Relaxed structures from a DFT study of an adlayer of NH2 on Si-terminated ZrSi2(021) (axes c < a < b)

They can include metastable forms and reference structures, such as a clean host or a free molecule. Learned potentials proposed many of the starting structures, and made any amorphous part.

A slab (H16N8Si36Zr18), relaxed in rev-vdW-DF2 with the first 30 atoms held:
78
Lattice="9.9472 0 0 -3.7619 9.2084 0 0 0 25" pbc="T T F"
Si 2.498 0.55 6
Si 4.559 3.619 6
Si 6.621 6.689 6
Si 7.399 1.712 6.352
Si -0.487 4.781 6.352
Si 1.575 7.851 6.352
Zr 9.669 0.187 7.045
Zr 1.783 3.256 7.045
Zr 3.845 6.326 7.045
Zr 4.782 1.242 7.301
Zr 6.844 4.311 7.301
Zr -1.041 7.381 7.301
Si -0.833 2.787 7.994
Si 1.229 5.856 7.994
Si 3.291 8.926 7.994
Si 2.007 0.879 8.345
Si 4.068 3.949 8.345
Si 6.13 7.018 8.345
Si 5.917 2.707 9.291
Si -1.969 5.777 9.291
Si 0.093 8.846 9.291
Si 8.756 0.8 9.642
Si 0.871 3.869 9.642
Si 2.932 6.939 9.642
Zr 3.141 2.345 10.335
Zr 5.202 5.414 10.335
Zr -2.683 8.484 10.335
Zr 6.14 0.33 10.591
Zr 8.202 3.4 10.591
Zr 0.316 6.469 10.591
Si 2.541 4.937 11.22
Si 0.48 1.856 11.26
Si 4.646 8.047 11.287
Si 5.483 3.033 11.62
Si -2.466 6.098 11.65
Si -0.372 9.103 11.661
Si -0.646 4.858 12.557
Si 1.566 7.898 12.556
Si 7.197 1.865 12.736
Si 2.174 2.962 12.876
Si 4.315 6.058 12.945
Si -3.514 9.053 13.04
Zr 4.503 1.407 13.573
Zr 6.643 4.471 13.682
Zr -1.247 7.433 13.688
Zr -0.365 2.487 13.842
Zr 1.62 5.515 13.79
Zr 3.783 8.701 13.977
Si 3.921 3.997 14.205
Si 5.92 7.042 14.49
Si 2.02 0.936 14.678
Si 1.079 8.273 14.861
Si -0.801 4.945 15.056
N 7.772 1.282 15.74
N 0.967 2.01 15.746
N 3.113 4.838 15.654
N -1.863 8.623 15.725
Si 6.004 1.918 15.763
H 8.369 2.127 15.847
N 2.54 7.968 15.914
H 1.318 2.94 15.979
N 6.407 3.678 15.982
H 3.779 5.548 15.993
H -2.797 8.372 16.089
H 2.626 7.007 16.25
H 5.606 4.176 16.383
H 2.856 4.246 16.45
H -1.167 8.557 16.475
H 8.007 0.706 16.559
H 0.628 1.552 16.596
H 7.232 3.939 16.56
H 2.498 8.611 16.727
N -1.142 5.071 16.858
H -1.632 5.933 17.123
N 5.567 1.277 17.38
H -0.303 5.005 17.441
H 4.562 1.187 17.534
H 5.991 1.718 18.202

A slab (H20N10Si36Zr18), relaxed in rev-vdW-DF2 with the first 30 atoms held:
84
Lattice="9.9472 0 0 -3.7619 9.2084 0 0 0 25" pbc="T T F"
Si 2.498 0.55 6
Si 4.559 3.619 6
Si 6.621 6.689 6
Si 7.399 1.712 6.352
Si -0.487 4.781 6.352
Si 1.575 7.851 6.352
Zr 9.669 0.187 7.045
Zr 1.783 3.256 7.045
Zr 3.845 6.326 7.045
Zr 4.782 1.242 7.301
Zr 6.844 4.311 7.301
Zr -1.041 7.381 7.301
Si -0.833 2.787 7.994
Si 1.229 5.856 7.994
Si 3.291 8.926 7.994
Si 2.007 0.879 8.345
Si 4.068 3.949 8.345
Si 6.13 7.018 8.345
Si 5.917 2.707 9.291
Si -1.969 5.777 9.291
Si 0.093 8.846 9.291
Si 8.756 0.8 9.642
Si 0.871 3.869 9.642
Si 2.932 6.939 9.642
Zr 3.141 2.345 10.335
Zr 5.202 5.414 10.335
Zr -2.683 8.484 10.335
Zr 6.14 0.33 10.591
Zr 8.202 3.4 10.591
Zr 0.316 6.469 10.591
Si 2.537 4.942 11.225
Si 4.644 8.022 11.246
Si 0.469 1.862 11.282
Si 5.466 3.016 11.617
Si -2.428 6.098 11.633
Si -0.382 9.126 11.668
Si -0.625 4.854 12.565
Si 1.461 7.936 12.625
Si 7.206 1.868 12.7
Si 2.175 2.948 12.9
Si 4.292 6.035 12.929
Si -3.529 9.12 13.054
Zr 4.533 1.39 13.628
Zr 6.666 4.462 13.604
Zr -1.245 7.455 13.691
Zr 3.75 8.664 13.736
Zr 1.634 5.54 13.822
Zr -0.411 2.521 13.934
Si 3.918 3.97 14.205
Si 5.951 7.01 14.398
Si 2.033 0.954 14.689
Si -0.796 5.032 15.064
Si 1.03 8.324 15.256
Si 6.168 2.048 15.737
N 3.153 4.844 15.652
N 2.829 8.02 15.735
N -1.934 8.654 15.681
N 8.024 1.712 15.755
N 1.049 2.074 15.77
N 6.398 3.848 15.894
H 1.447 2.994 15.957
H 3.874 5.504 16.006
H -2.868 8.44 16.043
H 8.245 0.774 16.121
H 2.982 7.068 16.079
N 5.571 6.811 16.174
H 5.553 4.27 16.29
H 2.869 4.259 16.446
H -1.219 8.539 16.438
H 8.444 2.347 16.451
H 7.195 4.16 16.49
H 2.918 8.643 16.556
H 0.765 1.642 16.654
H 6.325 6.414 16.742
H 5.119 7.566 16.692
N -1.11 5.053 16.889
N 0.415 8.135 16.987
H 0.447 7.143 17.25
H -1.307 5.973 17.297
N 5.852 1.467 17.413
H -0.371 4.62 17.451
H 4.86 1.508 17.663
H 0.994 8.657 17.653
H 6.382 1.935 18.156

A slab (H20N10Si36Zr18), relaxed in rev-vdW-DF2 with the first 30 atoms held:
84
Lattice="9.9472 0 0 -3.7619 9.2084 0 0 0 25" pbc="T T F"
Si 2.498 0.55 6
Si 4.559 3.619 6
Si 6.621 6.689 6
Si 7.399 1.712 6.352
Si -0.487 4.781 6.352
Si 1.575 7.851 6.352
Zr 9.669 0.187 7.045
Zr 1.783 3.256 7.045
Zr 3.845 6.326 7.045
Zr 4.782 1.242 7.301
Zr 6.844 4.311 7.301
Zr -1.041 7.381 7.301
Si -0.833 2.787 7.994
Si 1.229 5.856 7.994
Si 3.291 8.926 7.994
Si 2.007 0.879 8.345
Si 4.068 3.949 8.345
Si 6.13 7.018 8.345
Si 5.917 2.707 9.291
Si -1.969 5.777 9.291
Si 0.093 8.846 9.291
Si 8.756 0.8 9.642
Si 0.871 3.869 9.642
Si 2.932 6.939 9.642
Zr 3.141 2.345 10.335
Zr 5.202 5.414 10.335
Zr -2.683 8.484 10.335
Zr 6.14 0.33 10.591
Zr 8.202 3.4 10.591
Zr 0.316 6.469 10.591
Si 0.503 1.891 11.22
Si 2.571 4.982 11.218
Si 4.633 8.066 11.296
Si -0.368 9.142 11.646
Si 5.473 3.016 11.651
Si -2.432 6.104 11.654
Si -0.609 4.86 12.543
Si 1.46 7.954 12.588
Si 7.192 1.818 12.749
Si 2.203 2.865 12.927
Si 4.303 6.058 12.94
Si -3.619 8.937 12.996
Zr 4.569 1.356 13.682
Zr 6.66 4.45 13.668
Zr -1.205 7.465 13.664
Zr -0.364 2.487 13.759
Zr 1.66 5.56 13.81
Zr 3.683 8.62 13.999
Si 3.933 4.014 14.174
Si 1.912 0.91 14.448
Si 6.157 6.983 14.655
Si -0.703 4.853 15.013
Si 1.208 8 15.102
N 0.521 1.329 15.621
N 3.19 1.342 15.648
N 2.945 4.571 15.637
H -0.103 0.538 15.793
N 4.763 7.418 15.777
N -2.405 7.464 15.8
N 7.605 1.124 15.906
Si 6.013 2.024 15.851
H 4.016 6.728 15.879
H 8.402 1.775 15.976
N 6.466 3.801 15.996
H 2.263 3.909 16.02
H 3.2 2.207 16.195
H 3.492 0.578 16.273
H 5.651 4.259 16.419
H 3.393 5.041 16.429
H -2.116 6.68 16.409
H -2.437 8.322 16.36
H 0.826 1.725 16.515
H 7.262 4.081 16.579
H 5.019 7.778 16.701
H 7.626 0.579 16.777
N -0.855 5.097 16.844
N 0.714 8.16 16.875
H -0.112 7.619 17.144
H -0.08 5.674 17.188
H -0.798 4.217 17.368
N 5.324 1.857 17.477
H 1.459 7.956 17.549
H 4.907 0.957 17.725
H 5.857 2.239 18.261

A slab (H20N10Si36Zr18), relaxed in rev-vdW-DF2 with the first 30 atoms held:
84
Lattice="9.9472 0 0 -3.7619 9.2084 0 0 0 25" pbc="T T F"
Si 2.498 0.55 6
Si 4.559 3.619 6
Si 6.621 6.689 6
Si 7.399 1.712 6.352
Si -0.487 4.781 6.352
Si 1.575 7.851 6.352
Zr 9.669 0.187 7.045
Zr 1.783 3.256 7.045
Zr 3.845 6.326 7.045
Zr 4.782 1.242 7.301
Zr 6.844 4.311 7.301
Zr -1.041 7.381 7.301
Si -0.833 2.787 7.994
Si 1.229 5.856 7.994
Si 3.291 8.926 7.994
Si 2.007 0.879 8.345
Si 4.068 3.949 8.345
Si 6.13 7.018 8.345
Si 5.917 2.707 9.291
Si -1.969 5.777 9.291
Si 0.093 8.846 9.291
Si 8.756 0.8 9.642
Si 0.871 3.869 9.642
Si 2.932 6.939 9.642
Zr 3.141 2.345 10.335
Zr 5.202 5.414 10.335
Zr -2.683 8.484 10.335
Zr 6.14 0.33 10.591
Zr 8.202 3.4 10.591
Zr 0.316 6.469 10.591
Si 0.481 1.858 11.225
Si 2.572 4.99 11.222
Si 4.632 8.023 11.312
Si 5.473 3.025 11.628
Si -0.369 9.115 11.643
Si -2.466 6.103 11.657
Si -0.649 4.878 12.562
Si 7.205 1.84 12.711
Si 1.47 7.966 12.67
Si 2.196 2.964 12.851
Si 4.313 6.033 13.003
Si -3.606 9.053 12.961
Zr 4.513 1.386 13.585
Zr 6.645 4.442 13.654
Zr -1.257 7.454 13.67
Zr -0.35 2.519 13.788
Zr 1.636 5.521 13.8
Zr 3.758 8.689 13.948
Si 1.922 0.96 14.205
Si 3.899 3.947 14.234
Si 5.866 7.001 14.894
Si -0.756 4.913 15.054
Si 0.8 8.355 15.335
N 0.902 1.568 15.617
N 2.97 4.711 15.629
N -2.484 7.59 15.671
N 7.726 1.215 15.765
Si 5.978 1.901 15.809
H 8.335 2.061 15.772
N 2.516 7.855 15.8
N 6.396 3.684 15.934
H 2.619 6.86 16.033
H 0.307 0.882 16.093
H 3.67 5.299 16.152
H -2.538 8.475 16.183
H 1.367 2.152 16.315
H 2.514 4.068 16.282
H 5.573 4.166 16.318
H -2.162 6.875 16.338
H 7.187 3.975 16.53
N 5.136 6.381 16.506
H 7.943 0.748 16.657
H 2.724 8.366 16.673
N -0.985 5.226 16.845
H 4.731 7.169 17.025
N 0.149 8.236 17.008
H 5.878 6.017 17.119
H -0.485 6.079 17.154
H -0.761 8.671 17.173
H -0.675 4.455 17.445
N 5.667 1.435 17.518
H 0.789 8.547 17.743
H 4.679 1.431 17.773
H 6.169 2 18.212

A slab (H20N10Si36Zr18), relaxed in rev-vdW-DF2 with the first 30 atoms held:
84
Lattice="9.9472 0 0 -3.7619 9.2084 0 0 0 25" pbc="T T F"
Si 2.498 0.55 6
Si 4.559 3.619 6
Si 6.621 6.689 6
Si 7.399 1.712 6.352
Si -0.487 4.781 6.352
Si 1.575 7.851 6.352
Zr 9.669 0.187 7.045
Zr 1.783 3.256 7.045
Zr 3.845 6.326 7.045
Zr 4.782 1.242 7.301
Zr 6.844 4.311 7.301
Zr -1.041 7.381 7.301
Si -0.833 2.787 7.994
Si 1.229 5.856 7.994
Si 3.291 8.926 7.994
Si 2.007 0.879 8.345
Si 4.068 3.949 8.345
Si 6.13 7.018 8.345
Si 5.917 2.707 9.291
Si -1.969 5.777 9.291
Si 0.093 8.846 9.291
Si 8.756 0.8 9.642
Si 0.871 3.869 9.642
Si 2.932 6.939 9.642
Zr 3.141 2.345 10.335
Zr 5.202 5.414 10.335
Zr -2.683 8.484 10.335
Zr 6.14 0.33 10.591
Zr 8.202 3.4 10.591
Zr 0.316 6.469 10.591
Si 0.48 1.855 11.226
Si 2.571 4.99 11.223
Si 4.632 8.024 11.311
Si 5.468 3.032 11.624
Si -0.366 9.112 11.646
Si -2.464 6.105 11.66
Si -0.647 4.866 12.557
Si 7.197 1.85 12.695
Si 1.474 7.964 12.681
Si 2.193 2.959 12.854
Si 4.304 6.036 13.002
Si -3.597 9.045 12.959
Zr 4.519 1.391 13.582
Zr 6.636 4.451 13.652
Zr -1.248 7.445 13.683
Zr -0.364 2.499 13.8
Zr 1.628 5.516 13.804
Zr 3.771 8.714 13.939
Si 1.93 0.954 14.205
Si 3.891 3.949 14.236
Si 5.857 7.009 14.886
Si -0.765 4.905 15.046
Si 0.832 8.407 15.331
N 0.93 1.573 15.619
N 2.965 4.721 15.63
N 7.787 1.305 15.679
H 8.32 2.207 15.694
N -2.489 7.584 15.676
Si 6 1.926 15.809
N 2.542 7.919 15.828
N 6.377 3.714 15.938
H 0.328 0.902 16.107
H 3.662 5.321 16.145
H 2.671 6.927 16.053
H -2.556 8.468 16.191
H 1.415 2.15 16.309
H 2.522 4.078 16.292
H 5.538 4.172 16.314
H -2.189 6.86 16.343
H 7.156 4.022 16.543
N 5.116 6.407 16.502
H 8.033 0.873 16.581
H 2.753 8.447 16.69
N -1.019 5.155 16.864
H 4.745 7.209 17.025
N 0.182 8.461 17.01
H 5.844 6.01 17.109
H -0.824 8.516 17.147
H -0.494 5.967 17.21
H -0.715 4.353 17.426
N 5.739 1.465 17.494
H 4.887 0.933 17.699
H 0.606 7.875 17.732
H 5.981 2.121 18.235

A slab (H24N12Si36Zr18), relaxed in rev-vdW-DF2 with the first 30 atoms held:
90
Lattice="9.9472 0 0 -3.7619 9.2084 0 0 0 25" pbc="T T F"
Si 2.498 0.55 6
Si 4.559 3.619 6
Si 6.621 6.689 6
Si 7.399 1.712 6.352
Si -0.487 4.781 6.352
Si 1.575 7.851 6.352
Zr 9.669 0.187 7.045
Zr 1.783 3.256 7.045
Zr 3.845 6.326 7.045
Zr 4.782 1.242 7.301
Zr 6.844 4.311 7.301
Zr -1.041 7.381 7.301
Si -0.833 2.787 7.994
Si 1.229 5.856 7.994
Si 3.291 8.926 7.994
Si 2.007 0.879 8.345
Si 4.068 3.949 8.345
Si 6.13 7.018 8.345
Si 5.917 2.707 9.291
Si -1.969 5.777 9.291
Si 0.093 8.846 9.291
Si 8.756 0.8 9.642
Si 0.871 3.869 9.642
Si 2.932 6.939 9.642
Zr 3.141 2.345 10.335
Zr 5.202 5.414 10.335
Zr -2.683 8.484 10.335
Zr 6.14 0.33 10.591
Zr 8.202 3.4 10.591
Zr 0.316 6.469 10.591
Si 2.55 4.938 11.244
Si 4.64 8.013 11.234
Si 0.484 1.88 11.278
Si 5.443 3.01 11.591
Si -2.411 6.099 11.632
Si -0.398 9.13 11.66
Si 1.425 7.972 12.594
Si 7.223 1.867 12.66
Si -0.675 4.906 12.699
Si 2.201 2.987 12.934
Si 4.245 5.989 12.971
Si -3.541 9.114 13.015
Zr 6.581 4.437 13.492
Zr 4.554 1.409 13.585
Zr 3.716 8.664 13.695
Zr 1.642 5.637 13.762
Zr -1.315 7.435 13.803
Zr -0.381 2.528 13.941
Si 3.919 3.952 14.404
Si 5.855 6.993 14.423
Si 1.988 0.985 14.584
Si 0.991 8.423 15.207
N 8.139 1.56 15.637
Si 6.289 1.98 15.636
N -2.094 8.727 15.645
N 2.739 7.935 15.665
H 8.32 0.556 15.815
N 1.208 2.144 15.775
N 6.652 3.779 15.792
N -1.261 6.073 15.849
Si -0.364 4.515 15.854
H 2.949 6.963 15.918
H -3.076 8.587 15.907
H 1.855 2.897 16.035
N 1.24 5.332 16.049
H -2.262 5.939 15.976
N 3.697 4.105 16.227
H 5.833 4.23 16.213
N 5.465 6.831 16.216
H 2.018 4.738 16.403
H 8.494 1.997 16.503
H 7.41 3.876 16.488
H 2.953 8.517 16.494
H -1.527 8.592 16.485
H 0.914 1.666 16.632
H 4.068 5.001 16.582
H -0.906 6.729 16.565
H 4.132 3.339 16.75
H 1.136 6.138 16.677
H 4.946 7.577 16.68
H 6.189 6.517 16.869
N 0.43 8.362 16.993
H 3.699 0.009 17.272
N 6.103 1.487 17.37
N -0.797 3.915 17.522
H 5.158 1.393 17.738
H 1.208 8.289 17.655
H -0.155 3.223 17.917
H 6.664 2.023 18.041
H -0.906 4.652 18.227

A slab (H24N12Si36Zr18), relaxed in rev-vdW-DF2 with the first 30 atoms held:
90
Lattice="9.9472 0 0 -3.7619 9.2084 0 0 0 25" pbc="T T F"
Si 2.498 0.55 6
Si 4.559 3.619 6
Si 6.621 6.689 6
Si 7.399 1.712 6.352
Si -0.487 4.781 6.352
Si 1.575 7.851 6.352
Zr 9.669 0.187 7.045
Zr 1.783 3.256 7.045
Zr 3.845 6.326 7.045
Zr 4.782 1.242 7.301
Zr 6.844 4.311 7.301
Zr -1.041 7.381 7.301
Si -0.833 2.787 7.994
Si 1.229 5.856 7.994
Si 3.291 8.926 7.994
Si 2.007 0.879 8.345
Si 4.068 3.949 8.345
Si 6.13 7.018 8.345
Si 5.917 2.707 9.291
Si -1.969 5.777 9.291
Si 0.093 8.846 9.291
Si 8.756 0.8 9.642
Si 0.871 3.869 9.642
Si 2.932 6.939 9.642
Zr 3.141 2.345 10.335
Zr 5.202 5.414 10.335
Zr -2.683 8.484 10.335
Zr 6.14 0.33 10.591
Zr 8.202 3.4 10.591
Zr 0.316 6.469 10.591
Si 2.549 4.937 11.245
Si 4.641 8.012 11.231
Si 0.481 1.88 11.283
Si 5.441 3.012 11.59
Si -2.409 6.102 11.631
Si -0.397 9.127 11.656
Si 1.429 7.972 12.594
Si 7.22 1.87 12.662
Si -0.676 4.904 12.701
Si 2.197 2.986 12.939
Si 4.248 5.988 12.972
Si -3.537 9.116 13.023
Zr 6.579 4.445 13.486
Zr 4.551 1.408 13.577
Zr 3.721 8.664 13.687
Zr 1.642 5.634 13.758
Zr -1.303 7.44 13.807
Zr -0.396 2.525 13.957
Si 3.914 3.946 14.414
Si 5.862 7.002 14.419
Si 1.982 0.982 14.587
Si 1.01 8.442 15.216
Si 6.233 2.058 15.633
N 2.75 7.897 15.649
N 8.075 1.569 15.679
N -2.065 8.725 15.654
H 8.238 0.56 15.835
N 1.195 2.135 15.781
N 6.652 3.84 15.781
N -1.243 6.083 15.849
H 2.962 6.911 15.841
Si -0.363 4.514 15.864
H -3.037 8.567 15.941
N 1.25 5.311 16.045
H -2.246 5.964 15.976
H 1.85 2.879 16.051
N 3.7 4.082 16.229
H 5.842 4.301 16.211
N 5.477 6.832 16.213
H 2.029 4.707 16.388
H 7.413 3.914 16.475
H 3.014 8.408 16.504
H -1.464 8.608 16.474
H 0.903 1.648 16.633
H 8.436 1.989 16.551
H 4.037 4.988 16.588
H -0.888 6.743 16.56
H 1.169 6.117 16.674
H 4.991 7.594 16.689
H 4.155 3.328 16.765
H 6.191 6.484 16.861
N 0.467 8.402 17.012
H 3.796 0.052 17.366
N 5.761 1.891 17.358
N -0.806 3.935 17.534
H 5.428 0.988 17.687
H 1.137 8.086 17.72
H -0.193 3.218 17.927
H 6.383 2.312 18.056
H -0.892 4.674 18.241

A slab (H24N12Si36Zr18), relaxed in rev-vdW-DF2 with the first 30 atoms held:
90
Lattice="9.9472 0 0 -3.7619 9.2084 0 0 0 25" pbc="T T F"
Si 2.498 0.55 6
Si 4.559 3.619 6
Si 6.621 6.689 6
Si 7.399 1.712 6.352
Si -0.487 4.781 6.352
Si 1.575 7.851 6.352
Zr 9.669 0.187 7.045
Zr 1.783 3.256 7.045
Zr 3.845 6.326 7.045
Zr 4.782 1.242 7.301
Zr 6.844 4.311 7.301
Zr -1.041 7.381 7.301
Si -0.833 2.787 7.994
Si 1.229 5.856 7.994
Si 3.291 8.926 7.994
Si 2.007 0.879 8.345
Si 4.068 3.949 8.345
Si 6.13 7.018 8.345
Si 5.917 2.707 9.291
Si -1.969 5.777 9.291
Si 0.093 8.846 9.291
Si 8.756 0.8 9.642
Si 0.871 3.869 9.642
Si 2.932 6.939 9.642
Zr 3.141 2.345 10.335
Zr 5.202 5.414 10.335
Zr -2.683 8.484 10.335
Zr 6.14 0.33 10.591
Zr 8.202 3.4 10.591
Zr 0.316 6.469 10.591
Si 0.505 1.905 11.258
Si 2.558 4.936 11.259
Si 4.634 8.043 11.253
Si 5.419 3.021 11.613
Si -2.402 6.069 11.612
Si -0.378 9.149 11.656
Si 7.185 1.855 12.647
Si 1.46 7.98 12.573
Si -0.674 4.852 12.708
Si -3.618 9.047 12.911
Si 2.169 2.917 12.999
Si 4.283 6.053 12.998
Zr 6.595 4.436 13.508
Zr 4.483 1.447 13.663
Zr 1.65 5.638 13.742
Zr -1.267 7.427 13.67
Zr 3.703 8.714 13.808
Zr -0.41 2.406 13.856
Si 3.943 4.096 14.384
Si 6.006 7.109 14.4
Si 1.873 0.745 14.607
Si 0.91 8.282 15.171
N 3.092 1.612 15.637
N 2.656 7.753 15.647
N 7.678 1.102 15.698
N 0.487 1.158 15.73
Si 6.084 2.009 15.698
N 6.701 3.726 15.818
Si -0.378 4.402 15.834
N -1.293 5.989 15.791
H 2.773 6.742 15.798
H 8.462 1.763 15.858
H -0.001 0.276 15.967
H 2.798 2.536 15.97
N 1.214 5.216 16.025
H -2.283 5.821 15.983
N 3.832 4.318 16.213
H 5.925 4.274 16.21
N 5.762 7.461 16.177
H 3.473 1.096 16.432
H 2.002 4.63 16.364
H 7.779 0.494 16.523
H 7.453 3.773 16.532
H 4.082 5.253 16.55
H -0.92 6.612 16.523
H 0.827 1.579 16.598
H 4.834 7.318 16.577
H 2.872 8.182 16.559
H 1.107 6.019 16.662
H 4.287 3.616 16.818
H 6.459 7.108 16.838
N 0.364 8.19 16.947
H -0.568 8.515 17.214
N 5.512 1.92 17.4
N -0.834 3.862 17.506
H 5.064 1.062 17.722
H -0.488 2.949 17.807
H 0.989 8.224 17.757
H 6.166 2.255 18.113
H -0.686 4.528 18.271

A slab (H24N12Si36Zr18), relaxed in rev-vdW-DF2 with the first 30 atoms held:
90
Lattice="9.9472 0 0 -3.7619 9.2084 0 0 0 25" pbc="T T F"
Si 2.498 0.55 6
Si 4.559 3.619 6
Si 6.621 6.689 6
Si 7.399 1.712 6.352
Si -0.487 4.781 6.352
Si 1.575 7.851 6.352
Zr 9.669 0.187 7.045
Zr 1.783 3.256 7.045
Zr 3.845 6.326 7.045
Zr 4.782 1.242 7.301
Zr 6.844 4.311 7.301
Zr -1.041 7.381 7.301
Si -0.833 2.787 7.994
Si 1.229 5.856 7.994
Si 3.291 8.926 7.994
Si 2.007 0.879 8.345
Si 4.068 3.949 8.345
Si 6.13 7.018 8.345
Si 5.917 2.707 9.291
Si -1.969 5.777 9.291
Si 0.093 8.846 9.291
Si 8.756 0.8 9.642
Si 0.871 3.869 9.642
Si 2.932 6.939 9.642
Zr 3.141 2.345 10.335
Zr 5.202 5.414 10.335
Zr -2.683 8.484 10.335
Zr 6.14 0.33 10.591
Zr 8.202 3.4 10.591
Zr 0.316 6.469 10.591
Si 0.521 1.88 11.266
Si 2.541 4.93 11.252
Si 4.647 8.046 11.251
Si 5.381 3.011 11.616
Si -2.418 6.111 11.636
Si -0.412 9.158 11.701
Si 7.151 1.88 12.636
Si 1.427 8.003 12.598
Si -0.702 4.906 12.707
Si 4.222 6.058 12.924
Si -3.583 9.063 12.935
Si 2.175 2.973 12.956
Zr 6.563 4.434 13.486
Zr 4.425 1.432 13.746
Zr 1.637 5.651 13.747
Zr -0.435 2.451 13.767
Zr -1.323 7.486 13.85
Zr 3.731 8.739 13.769
Si 3.94 4.109 14.361
Si 5.871 6.992 14.399
Si 1.66 1.05 14.759
Si 0.958 8.289 15.236
N 7.979 1.147 15.596
N 2.734 7.803 15.622
N 3.06 1.7 15.742
Si 6.277 1.893 15.667
H -2.233 5.626 15.745
N -2.123 8.694 15.723
H 8.716 1.872 15.802
N 6.755 3.658 15.776
N -1.238 5.859 15.812
H 2.943 6.804 15.75
Si -0.259 4.297 15.876
N 1.287 5.182 16.038
H 2.862 2.625 16.127
H -3.043 8.425 16.079
H 5.952 4.15 16.184
N 3.881 4.372 16.189
N 5.511 6.906 16.193
H 8.132 0.509 16.388
H 2.13 4.655 16.353
H 4.284 5.298 16.419
H 3.335 1.07 16.507
H 7.505 3.736 16.487
H 2.918 8.23 16.541
H -1.447 8.69 16.502
H 1.202 6.004 16.646
H -1.139 6.426 16.663
H 4.958 7.618 16.672
H 4.353 3.671 16.767
H 6.247 6.586 16.829
N 0.442 8.409 17.037
N 5.998 1.512 17.418
N -0.732 3.74 17.53
H 0.186 7.541 17.519
H 1.161 8.865 17.612
H 5.049 1.652 17.771
H -0.281 2.872 17.828
H 6.637 2.01 18.047
H -0.666 4.411 18.304

A slab (H26N13Si36Zr18), relaxed in rev-vdW-DF2 with the first 30 atoms held:
93
Lattice="9.9472 0 0 -3.7619 9.2084 0 0 0 25" pbc="T T F"
Si 2.498 0.55 6
Si 4.559 3.619 6
Si 6.621 6.689 6
Si 7.399 1.712 6.352
Si -0.487 4.781 6.352
Si 1.575 7.851 6.352
Zr 9.669 0.187 7.045
Zr 1.783 3.256 7.045
Zr 3.845 6.326 7.045
Zr 4.782 1.242 7.301
Zr 6.844 4.311 7.301
Zr -1.041 7.381 7.301
Si -0.833 2.787 7.994
Si 1.229 5.856 7.994
Si 3.291 8.926 7.994
Si 2.007 0.879 8.345
Si 4.068 3.949 8.345
Si 6.13 7.018 8.345
Si 5.917 2.707 9.291
Si -1.969 5.777 9.291
Si 0.093 8.846 9.291
Si 8.756 0.8 9.642
Si 0.871 3.869 9.642
Si 2.932 6.939 9.642
Zr 3.141 2.345 10.335
Zr 5.202 5.414 10.335
Zr -2.683 8.484 10.335
Zr 6.14 0.33 10.591
Zr 8.202 3.4 10.591
Zr 0.316 6.469 10.591
Si 0.51 1.886 11.255
Si 2.554 4.921 11.282
Si 4.67 8.049 11.273
Si 5.401 3.01 11.632
Si -2.407 6.086 11.627
Si -0.438 9.159 11.698
Si 1.409 8.017 12.596
Si 7.168 1.873 12.685
Si -0.685 4.883 12.725
Si 2.171 3 12.933
Si -3.562 9.083 12.907
Si 4.295 6.055 12.961
Zr 6.59 4.438 13.521
Zr 4.388 1.426 13.708
Zr -0.383 2.439 13.802
Zr 1.659 5.677 13.762
Zr -1.279 7.414 13.794
Zr 3.713 8.711 13.767
Si 3.932 4.095 14.388
Si 5.961 7.084 14.464
Si 0.989 8.221 15.28
H 2.986 6.612 15.511
N 2.757 7.622 15.493
H 9.601 0.399 15.561
N 0.395 1.108 15.634
Si 1.92 0.111 15.701
N 7.609 1.074 15.746
Si 6.016 1.988 15.706
H 2.412 2.412 15.732
N 2.984 1.56 15.75
N 6.653 3.7 15.841
N -1.27 5.943 15.838
H 8.321 1.817 15.857
Si -0.355 4.357 15.869
N 1.216 5.172 16.018
H -2.265 5.763 15.969
N 3.817 4.345 16.195
H 5.885 4.256 16.237
H 2.052 4.63 16.326
N 5.543 6.942 16.252
H 3.062 7.918 16.429
H 7.416 3.739 16.543
H 4.214 5.252 16.488
H 7.667 0.578 16.65
H 0.299 1.525 16.569
H 3.599 1.632 16.57
H 1.133 6.009 16.622
H -0.951 6.543 16.612
H 5.137 7.768 16.701
H 4.17 3.603 16.812
H 6.303 6.628 16.863
N 0.756 8.025 17.075
N 5.42 1.852 17.4
N -0.839 3.828 17.541
H -0.123 8.317 17.529
N -1.898 8.902 17.477
H 5.141 0.914 17.706
H 1.527 7.944 17.74
H -2.594 8.207 17.753
H -0.465 2.943 17.89
H 1.789 0.489 18.12
H 5.973 2.31 18.129
H -0.721 4.522 18.286
